Relaxed structures from a DFT study of these cases:
- Mn in place of one Ru atom in the top plane of the Ru(0001) surface
- Mn in place of one Ru atom 2.1 Å below the Ru(0001) surface
- Mn in place of one Ru atom 4.2 Å below the Ru(0001) surface

They can include metastable forms, forms that only their symmetry keeps from distorting, and reference structures, such as a clean host or a free molecule. Many lattices were held, and may come from another functional. Learned potentials proposed many of the starting structures, and made any amorphous part.

A slab (1 Mn and 53 Ru atoms, net moment 2.3 μB), relaxed in rev-vdW-DF2 with the first 18 atoms held:
54
Lattice="8.127 0 0 -4.0635 7.0382 0 0 0 24.2" pbc="T T F"
Ru 0 1.564 5.5
Ru 2.709 1.564 5.5
Ru 5.418 1.564 5.5
Ru -1.355 3.91 5.5
Ru 1.354 3.91 5.5
Ru 4.064 3.91 5.5
Ru -2.709 6.256 5.5
Ru 0 6.256 5.5
Ru 2.709 6.256 5.5
Ru 1.355 0.782 7.637
Ru 4.064 0.782 7.637
Ru 6.772 0.782 7.637
Ru 0 3.128 7.637
Ru 2.709 3.128 7.637
Ru 5.418 3.128 7.637
Ru -1.355 5.474 7.637
Ru 1.355 5.474 7.637
Ru 4.064 5.474 7.637
Ru 0 1.565 9.759
Ru 2.709 1.565 9.759
Ru 5.418 1.566 9.752
Ru -1.356 3.91 9.753
Ru 1.354 3.909 9.754
Ru 4.065 3.91 9.753
Ru -2.709 6.257 9.759
Ru -0.001 6.257 9.754
Ru 2.71 6.257 9.754
Ru 1.355 0.784 11.931
Ru 4.064 0.784 11.917
Ru 6.772 0.784 11.917
Ru 0 3.13 11.917
Ru 2.709 3.13 11.917
Ru 5.418 3.13 11.93
Ru -1.355 5.476 11.917
Ru 1.354 5.476 11.929
Ru 4.063 5.476 11.917
Ru 0 1.567 14.063
Ru 2.709 1.567 14.063
Ru 5.417 1.582 14.054
Ru -1.367 3.907 14.055
Ru 1.355 3.913 14.061
Ru 4.075 3.907 14.055
Ru -2.709 6.259 14.063
Ru 0.001 6.259 14.06
Ru 2.709 6.259 14.06
Ru 1.354 0.785 16.126
Ru 4.058 0.765 16.113
Ru 6.778 0.766 16.113
Ru 0.019 3.136 16.113
Ru 2.689 3.135 16.113
Ru -1.34 5.492 16.113
Ru 1.355 5.477 16.106
Ru 4.05 5.492 16.113
Mn 5.417 3.131 16.151

A slab (1 Mn and 53 Ru atoms, net moment 0.7 μB), relaxed in rev-vdW-DF2 with the first 18 atoms held:
54
Lattice="8.127 0 0 -4.0635 7.0382 0 0 0 24.2" pbc="T T F"
Ru 0 1.564 5.5
Ru 2.709 1.564 5.5
Ru 5.418 1.564 5.5
Ru -1.355 3.91 5.5
Ru 1.354 3.91 5.5
Ru 4.064 3.91 5.5
Ru -2.709 6.256 5.5
Ru 0 6.256 5.5
Ru 2.709 6.256 5.5
Ru 1.355 0.782 7.637
Ru 4.064 0.782 7.637
Ru 6.772 0.782 7.637
Ru 0 3.128 7.637
Ru 2.709 3.128 7.637
Ru 5.418 3.128 7.637
Ru -1.355 5.474 7.637
Ru 1.355 5.474 7.637
Ru 4.064 5.474 7.637
Ru -0.001 1.563 9.751
Ru 2.711 1.563 9.752
Ru 5.418 1.564 9.761
Ru -1.355 3.909 9.752
Ru 1.355 3.91 9.753
Ru 4.065 3.908 9.752
Ru -2.709 6.256 9.753
Ru 0.001 6.257 9.752
Ru 2.709 6.258 9.752
Ru 1.355 0.779 11.921
Ru 4.079 0.79 11.934
Ru 6.758 0.79 11.934
Ru -0.001 3.126 11.919
Ru 2.711 3.126 11.919
Ru 5.419 3.11 11.934
Ru -1.355 5.474 11.921
Ru 1.355 5.475 11.919
Ru 4.066 5.475 11.921
Ru -0.011 1.565 14.049
Ru 2.722 1.565 14.049
Ru -1.356 3.897 14.049
Ru 1.356 3.908 14.05
Ru 4.068 3.897 14.049
Ru 0.011 6.263 14.049
Ru 2.702 6.264 14.049
Mn 5.419 1.563 14.073
Ru -2.707 6.254 14.051
Ru 1.357 0.783 16.102
Ru 4.091 0.795 16.074
Ru 6.749 0.795 16.074
Ru 0.002 3.126 16.104
Ru 2.711 3.126 16.104
Ru 5.42 3.097 16.074
Ru -1.349 5.471 16.102
Ru 1.357 5.472 16.104
Ru 4.064 5.471 16.102

A slab (1 Mn and 53 Ru atoms, net moment 0.6 μB), relaxed in rev-vdW-DF2 with the first 18 atoms held:
54
Lattice="8.127 0 0 -4.0635 7.0382 0 0 0 24.2" pbc="T T F"
Ru 0 1.564 5.5
Ru 2.709 1.564 5.5
Ru 5.418 1.564 5.5
Ru -1.355 3.91 5.5
Ru 1.354 3.91 5.5
Ru 4.064 3.91 5.5
Ru -2.709 6.256 5.5
Ru 0 6.256 5.5
Ru 2.709 6.256 5.5
Ru 1.355 0.782 7.637
Ru 4.064 0.782 7.637
Ru 6.772 0.782 7.637
Ru 0 3.128 7.637
Ru 2.709 3.128 7.637
Ru 5.418 3.128 7.637
Ru -1.355 5.474 7.637
Ru 1.355 5.474 7.637
Ru 4.064 5.474 7.637
Ru 0.001 1.564 9.75
Ru 2.709 1.58 9.764
Ru 5.417 1.564 9.751
Ru -1.354 3.912 9.753
Ru 1.369 3.902 9.764
Ru 4.05 3.902 9.764
Ru -2.707 6.255 9.754
Ru -0.001 6.255 9.754
Ru 2.709 6.255 9.75
Ru 1.359 0.794 11.915
Ru 4.06 0.794 11.915
Ru 6.773 0.781 11.914
Ru 0.013 3.124 11.915
Mn 2.71 3.127 11.924
Ru 5.406 3.125 11.915
Ru -1.354 5.473 11.915
Ru 1.364 5.464 11.915
Ru 4.055 5.464 11.915
Ru 0 1.562 14.046
Ru 2.71 1.582 14.027
Ru 5.421 1.562 14.046
Ru -1.353 3.91 14.045
Ru 1.372 3.9 14.027
Ru 4.049 3.899 14.027
Ru -2.707 6.255 14.045
Ru 0 6.254 14.044
Ru 2.71 6.257 14.046
Ru 1.358 0.78 16.099
Ru 4.064 0.78 16.098
Ru 6.774 0.78 16.105
Ru 0.002 3.128 16.098
Ru 2.711 3.127 16.095
Ru 5.419 3.128 16.098
Ru -1.353 5.473 16.098
Ru 1.355 5.471 16.098
Ru 4.066 5.471 16.099
